Relaxed structures from a DFT study of SiMe2Cl2 adsorbed on bare C54-TiSi2(001)

They can include metastable forms and reference structures, such as a clean host or a free molecule. Learned potentials proposed many of the starting structures, and made any amorphous part.

A slab (2 C, 2 Cl, 6 H, 65 Si and 32 Ti atoms), relaxed in rev-vdW-DF2 with the first 48 atoms held:
107
Lattice="12.6175 0 0 -1.7729 12.5619 0 0 0 27.1512" pbc="T T F"
Si 4.99 0.255 5.028
Ti 2.255 0.785 5.028
Si 12.138 1.314 5.028
Si 9.5 1.826 5.028
Ti 6.765 2.355 5.028
Si 4.03 2.885 5.028
Si 1.392 3.396 5.028
Ti 11.275 3.926 5.028
Si 8.541 4.455 5.028
Si 5.902 4.967 5.028
Ti 3.168 5.496 5.028
Si 0.432 6.026 5.028
Si 10.412 6.536 5.028
Ti 7.678 7.066 5.028
Si 4.942 7.595 5.028
Si 2.305 8.107 5.028
Ti -0.43 8.636 5.028
Si 9.453 9.166 5.028
Si 6.814 9.677 5.028
Ti 4.08 10.207 5.028
Si 1.344 10.736 5.028
Si -1.293 11.247 5.028
Ti 8.59 11.777 5.028
Si 5.855 12.306 5.028
Ti 0 0 7.167
Si 9.883 0.53 7.167
Si 7.244 1.041 7.167
Ti 4.51 1.571 7.167
Si 1.775 2.1 7.167
Si 11.755 2.611 7.167
Ti 9.02 3.141 7.167
Si 6.285 3.67 7.167
Si 3.647 4.181 7.167
Ti 0.912 4.71 7.167
Si 10.795 5.24 7.167
Si 8.157 5.751 7.167
Ti 5.422 6.281 7.167
Si 2.688 6.811 7.167
Si 0.049 7.322 7.167
Ti 9.932 7.852 7.167
Si 7.197 8.381 7.167
Si 4.559 8.892 7.167
Ti 1.825 9.421 7.167
Si -0.91 9.951 7.167
Si 9.069 10.462 7.167
Ti 6.334 10.992 7.167
Si 3.6 11.521 7.167
Si 0.961 12.032 7.167
Ti 6.31 0.002 9.346
Si 3.584 0.531 9.314
Si 0.94 1.019 9.333
Ti 10.818 1.575 9.303
Si 8.076 2.131 9.342
Si 5.441 2.618 9.319
Ti 2.708 3.138 9.342
Si 0.01 3.645 9.301
Si 9.966 4.134 9.329
Ti 7.236 4.704 9.298
Si 4.494 5.238 9.312
Si 1.816 5.777 9.346
Si 9.008 6.799 9.316
Si 10.865 8.91 9.322
Si 5.424 9.938 9.333
Si 2.741 10.465 9.303
Ti 0.02 11.008 9.296
Si 9.905 11.561 9.332
Si 7.244 12.053 9.302
Ti 11.714 6.294 9.391
Si 6.357 7.287 9.365
Ti 3.624 7.848 9.37
Si 0.885 8.406 9.373
Ti 8.132 9.403 9.432
Si 5.804 1.408 11.444
Si 3.223 1.726 11.445
Si 2.226 4.564 11.441
Si -0.379 4.781 11.414
Ti 9.53 5.466 11.415
Si 4.189 6.405 11.432
Si 3.05 9.29 11.411
Ti 10.389 10.279 11.442
Si 7.63 10.927 11.41
Si 5.025 11.139 11.443
Ti 2.295 11.778 11.445
Si 11.313 0.338 11.502
Ti 8.508 0.802 11.454
Ti 0.523 2.351 11.454
Si 10.328 2.804 11.511
Si 7.676 3.482 11.515
Ti 4.949 3.92 11.456
Si 6.844 5.94 11.504
Si 11.147 7.759 11.463
Ti 5.84 8.613 11.532
Si 0.438 9.755 11.493
Si -0.414 12.287 11.479
Ti 1.345 7.09 11.621
Si 8.603 8.016 11.63
Cl 1.306 7.111 13.898
Si 8.209 8.408 13.912
Cl 6.01 8.624 14.078
H 8.505 10.872 14.324
H 8.09 5.992 14.542
H 9.977 9.941 14.718
C 8.874 9.941 14.777
H 9.657 6.729 14.994
C 8.567 6.892 14.959
H 8.6 9.938 15.844
H 8.208 7.033 15.991

A slab (2 C, 2 Cl, 6 H, 65 Si and 32 Ti atoms), relaxed in vdW-DF2 with the first 48 atoms held:
107
Lattice="12.8861 0 0 -1.8106 12.8293 0 0 0 27.729" pbc="T T F"
Si 5.096 0.261 5.135
Ti 2.303 0.802 5.135
Si 12.396 1.342 5.135
Si 9.702 1.865 5.135
Ti 6.909 2.405 5.135
Si 4.116 2.946 5.135
Si 1.421 3.468 5.135
Ti 11.515 4.009 5.135
Si 8.722 4.55 5.135
Si 6.028 5.072 5.135
Ti 3.235 5.613 5.135
Si 0.442 6.154 5.135
Si 10.634 6.676 5.135
Ti 7.841 7.217 5.135
Si 5.048 7.757 5.135
Si 2.354 8.28 5.135
Ti -0.44 8.82 5.135
Si 9.654 9.361 5.135
Si 6.959 9.883 5.135
Ti 4.166 10.424 5.135
Si 1.373 10.964 5.135
Si -1.321 11.486 5.135
Ti 8.773 12.027 5.135
Si 5.979 12.568 5.135
Ti 0 0 7.319
Si 10.093 0.541 7.319
Si 7.399 1.063 7.319
Ti 4.606 1.604 7.319
Si 1.813 2.144 7.319
Si 12.005 2.666 7.319
Ti 9.212 3.207 7.319
Si 6.419 3.749 7.319
Si 3.725 4.27 7.319
Ti 0.931 4.811 7.319
Si 11.025 5.352 7.319
Si 8.331 5.873 7.319
Ti 5.538 6.415 7.319
Si 2.745 6.956 7.319
Si 0.05 7.478 7.319
Ti 10.144 8.019 7.319
Si 7.35 8.559 7.319
Si 4.656 9.081 7.319
Ti 1.864 9.622 7.319
Si -0.929 10.163 7.319
Si 9.262 10.685 7.319
Ti 6.469 11.226 7.319
Si 3.677 11.766 7.319
Si 0.982 12.288 7.319
Si 9.133 6.965 9.42
Si 0.945 1.02 9.462
Si 8.409 2.101 9.482
Si 5.448 2.73 9.458
Ti 2.762 3.212 9.53
Si 0.063 3.728 9.466
Si 10.019 4.313 9.486
Si 4.565 5.439 9.484
Ti 11.925 6.438 9.534
Si 6.51 7.449 9.532
Ti 3.657 8.056 9.511
Si 0.817 8.518 9.479
Si 2.88 10.711 9.49
Si 10.144 11.812 9.53
Si 7.508 12.224 9.479
Ti 4.667 12.816 9.54
Si 3.74 0.595 9.564
Ti 11.065 1.615 9.599
Ti 7.351 4.782 9.575
Si 1.776 5.886 9.586
Si 11.153 9.067 9.551
Ti 8.322 9.584 9.623
Si 5.475 10.152 9.565
Ti 0.092 11.188 9.583
Si 6.873 2.289 11.361
Si 11.516 4.171 11.403
Si 1.909 9.563 11.396
Si 1.603 0.066 11.643
Ti 8.848 0.714 11.599
Ti 0.563 2.417 11.607
Ti 4.946 4.062 11.619
Ti 9.512 5.759 11.566
Si 4.047 6.569 11.603
Ti 10.676 10.453 11.631
Si 7.52 11.031 11.643
Si 3.507 1.795 11.737
Si 2.08 4.634 11.675
Si 6.551 6.247 11.718
Si 11.388 7.827 11.673
Ti 5.99 8.789 11.693
Si 5.017 11.333 11.713
Ti 2.386 12.079 11.676
Si 11.899 0.149 11.796
Ti 1.281 7.153 11.875
Si 9.057 8.381 12.125
Si 10.881 2.11 12.538
Si 7.521 4.306 12.553
Si 0.211 10.775 12.616
Cl 1.039 7.146 14.172
Si 8.492 8.664 14.418
Cl 6.246 8.79 14.37
H 8.663 11.147 14.783
H 8.413 6.251 15.098
C 8.989 10.253 15.319
H 10.081 10.286 15.405
C 8.852 7.163 15.507
H 9.937 7.022 15.572
H 8.566 10.275 16.327
H 8.465 7.316 16.518

A slab (2 C, 2 Cl, 6 H, 65 Si and 32 Ti atoms), relaxed in optB88-vdW with the first 48 atoms held:
107
Lattice="12.6778 0 0 -1.7814 12.6219 0 0 0 27.2808" pbc="T T F"
Si 5.014 0.257 5.052
Ti 2.265 0.789 5.052
Si 12.195 1.321 5.052
Si 9.545 1.835 5.052
Ti 6.797 2.366 5.052
Si 4.05 2.899 5.052
Si 1.398 3.412 5.052
Ti 11.329 3.945 5.052
Si 8.581 4.476 5.052
Si 5.93 4.99 5.052
Ti 3.183 5.522 5.052
Si 0.434 6.054 5.052
Si 10.462 6.568 5.052
Ti 7.714 7.1 5.052
Si 4.966 7.632 5.052
Si 2.316 8.146 5.052
Ti -0.433 8.677 5.052
Si 9.498 9.21 5.052
Si 6.847 9.723 5.052
Ti 4.099 10.256 5.052
Si 1.351 10.787 5.052
Si -1.299 11.3 5.052
Ti 8.631 11.833 5.052
Si 5.883 12.365 5.052
Ti 0 0 7.201
Si 9.93 0.532 7.201
Si 7.279 1.046 7.201
Ti 4.532 1.578 7.201
Si 1.783 2.11 7.201
Si 11.811 2.623 7.201
Ti 9.063 3.156 7.201
Si 6.315 3.688 7.201
Si 3.665 4.201 7.201
Ti 0.916 4.733 7.201
Si 10.847 5.265 7.201
Si 8.196 5.779 7.201
Ti 5.448 6.311 7.201
Si 2.701 6.843 7.201
Si 0.049 7.357 7.201
Ti 9.98 7.889 7.201
Si 7.231 8.421 7.201
Si 4.581 8.934 7.201
Ti 1.834 9.466 7.201
Si -0.914 9.999 7.201
Si 9.113 10.512 7.201
Ti 6.364 11.045 7.201
Si 3.617 11.576 7.201
Si 0.966 12.089 7.201
Si 3.606 0.529 9.349
Ti 10.87 1.58 9.333
Si 0.016 3.66 9.341
Ti 7.272 4.725 9.329
Si 2.756 10.506 9.342
Ti 0.02 11.063 9.323
Si 7.276 12.112 9.342
Si 0.945 1.01 9.379
Si 8.116 2.152 9.388
Si 5.463 2.636 9.353
Ti 2.719 3.156 9.399
Si 10.017 4.14 9.373
Si 4.515 5.273 9.351
Si 1.815 5.818 9.382
Ti 11.769 6.326 9.444
Si 9.055 6.824 9.353
Si 6.396 7.312 9.401
Ti 3.641 7.886 9.409
Si 0.881 8.46 9.422
Si 10.914 8.957 9.359
Si 5.458 9.975 9.369
Si 9.952 11.626 9.372
Ti 4.562 12.62 9.404
Ti 8.174 9.443 9.5
Ti 9.594 5.483 11.447
Ti 8.529 0.812 11.486
Si 5.821 1.458 11.486
Si 3.258 1.696 11.488
Ti 0.55 2.357 11.487
Ti 4.958 3.946 11.485
Si 2.215 4.636 11.48
Si -0.387 4.77 11.466
Si 4.217 6.44 11.478
Si 11.19 7.824 11.504
Si 3.047 9.328 11.457
Ti 10.425 10.336 11.474
Si 7.667 11.018 11.466
Si 5.07 11.138 11.486
Ti 2.323 11.829 11.474
Si -0.398 12.305 11.546
Si 11.365 0.38 11.572
Si 10.398 2.759 11.589
Si 7.695 3.553 11.591
Si 6.885 5.951 11.556
Ti 5.877 8.635 11.56
Si 0.426 9.86 11.561
Ti 1.338 7.137 11.665
Si 8.665 8.004 11.713
Cl 1.262 7.164 13.948
Si 8.286 8.384 13.996
Cl 6.09 8.66 14.129
H 8.656 10.844 14.358
H 8.102 5.984 14.657
C 8.989 9.914 14.836
H 10.089 9.875 14.791
H 9.683 6.681 15.101
C 8.6 6.873 15.064
H 8.701 9.947 15.896
H 8.247 7.035 16.09

A slab (64 Si and 32 Ti atoms), relaxed in vdW-DF2 with the first 48 atoms held:
96
Lattice="12.8861 0 0 -1.8106 12.8293 0 0 0 27.729" pbc="T T F"
Si 5.096 0.261 5.135
Ti 2.303 0.802 5.135
Si 12.396 1.342 5.135
Si 9.702 1.865 5.135
Ti 6.909 2.405 5.135
Si 4.116 2.946 5.135
Si 1.421 3.468 5.135
Ti 11.515 4.009 5.135
Si 8.722 4.55 5.135
Si 6.028 5.072 5.135
Ti 3.235 5.613 5.135
Si 0.442 6.154 5.135
Si 10.634 6.676 5.135
Ti 7.841 7.217 5.135
Si 5.048 7.757 5.135
Si 2.354 8.28 5.135
Ti -0.44 8.82 5.135
Si 9.654 9.361 5.135
Si 6.959 9.883 5.135
Ti 4.166 10.424 5.135
Si 1.373 10.964 5.135
Si -1.321 11.486 5.135
Ti 8.773 12.027 5.135
Si 5.979 12.568 5.135
Ti 0 0 7.319
Si 10.093 0.541 7.319
Si 7.399 1.063 7.319
Ti 4.606 1.604 7.319
Si 1.813 2.144 7.319
Si 12.005 2.666 7.319
Ti 9.212 3.207 7.319
Si 6.419 3.749 7.319
Si 3.725 4.27 7.319
Ti 0.931 4.811 7.319
Si 11.025 5.352 7.319
Si 8.331 5.873 7.319
Ti 5.538 6.415 7.319
Si 2.745 6.956 7.319
Si 0.05 7.478 7.319
Ti 10.144 8.019 7.319
Si 7.35 8.559 7.319
Si 4.656 9.081 7.319
Ti 1.864 9.622 7.319
Si -0.929 10.163 7.319
Si 9.262 10.685 7.319
Ti 6.469 11.226 7.319
Si 3.677 11.766 7.319
Si 0.982 12.288 7.319
Si 0.856 1.116 9.437
Si 1.005 8.507 9.437
Si 3.776 0.507 9.488
Si 8.39 2.098 9.457
Si 5.433 2.701 9.496
Si -0.063 3.837 9.481
Si 10.137 4.22 9.538
Ti 7.375 4.811 9.509
Si 4.615 5.402 9.538
Si 1.927 5.785 9.48
Si 9.319 6.92 9.495
Si 6.357 7.524 9.458
Si 10.975 9.113 9.49
Si 5.447 10.238 9.512
Si 2.804 10.646 9.533
Ti 0.027 11.225 9.532
Si 10.136 11.805 9.533
Si 7.491 12.213 9.51
Ti 6.452 0.032 9.581
Ti 11.077 1.591 9.586
Ti 2.768 3.175 9.576
Ti -0.904 6.447 9.576
Ti 3.671 8.031 9.587
Ti 8.299 9.589 9.581
Si 2.072 0.443 11.447
Si 7.111 2.766 11.394
Si 7.646 6.863 11.39
Si -0.206 9.18 11.451
Ti 8.812 0.743 11.608
Ti 0.394 2.48 11.576
Ti 4.876 3.99 11.637
Ti 9.877 5.633 11.637
Ti 1.472 7.143 11.575
Ti 5.937 8.879 11.61
Ti 10.414 10.358 11.635
Ti 2.526 12.096 11.635
Si 12.203 0.112 11.748
Si 10.222 3.023 11.713
Si 2.167 4.657 11.716
Si -0.301 4.966 11.718
Si 4.521 6.6 11.712
Si 2.537 9.514 11.75
Si 7.712 11.089 11.752
Si 5.238 11.367 11.756
Si 6.343 0.675 12.517
Si 2.894 2.536 12.507
Si 11.858 7.087 12.509
Si 8.407 8.951 12.519
